Relaxed surfaces of MgCu2GeSe4 (I-42m)

Miller indices refer to the conventional cell with roughly a = 5.7 Å, c = 11.1 Å. A slab's termination, or an adsorbate's site, needn't be the most stable one. Unless it was free, the lattice is the bulk crystal's, which may come from another functional.

A (001) slab (6 Cu, 3 Ge, 3 Mg and 12 Se atoms), relaxed in r2SCAN:
24
Lattice="5.7196 0 0 0 5.7196 0 0 0 30.9101" pbc="T T F"
Cu 0 2.86 8.286
Se 1.68 1.395 8.423
Se 4.039 4.325 8.423
Mg 0 0 9.884
Ge 2.86 2.86 9.926
Se 4.218 1.519 11.391
Se 1.502 4.2 11.391
Cu 2.86 0 12.675
Cu 0 2.86 12.7
Se 1.351 1.345 13.992
Se 4.369 4.375 13.992
Ge 0 0 15.455
Mg 2.86 2.86 15.455
Se 4.369 1.345 16.918
Se 1.351 4.375 16.918
Cu 2.86 0 18.235
Cu 0 2.86 18.21
Se 1.502 1.519 19.519
Se 4.218 4.2 19.519
Mg 0 0 21.026
Ge 2.86 2.86 20.984
Se 4.039 1.395 22.487
Se 1.68 4.325 22.487
Cu 0 2.86 22.624

A (001) slab (6 Cu, 3 Ge, 3 Mg and 12 Se atoms), relaxed in r2SCAN with the first 12 atoms held:
24
Lattice="5.7196 0 0 0 5.7196 0 0 0 29.6074" pbc="T T F"
Se 4.372 1.348 11.387
Se 1.348 4.372 11.387
Cu 2.86 0 12.69
Cu 0 2.86 12.69
Se 1.512 1.512 13.993
Se 4.208 4.208 13.993
Mg 0 0 15.455
Ge 2.86 2.86 15.455
Se 4.208 1.512 16.917
Se 1.512 4.208 16.917
Cu 2.86 0 18.22
Cu 0 2.86 18.22
Cu 2.86 0 7.44
Cu 0 2.86 7.44
Se 1.52 1.52 8.257
Se 4.199 4.199 8.257
Ge 0 0 9.817
Mg 2.86 2.86 10.017
Se 1.345 1.345 19.489
Se 4.374 4.374 19.489
Ge 0 0 21.032
Mg 2.86 2.86 21.041
Se 4.402 1.318 22.413
Se 1.318 4.402 22.413
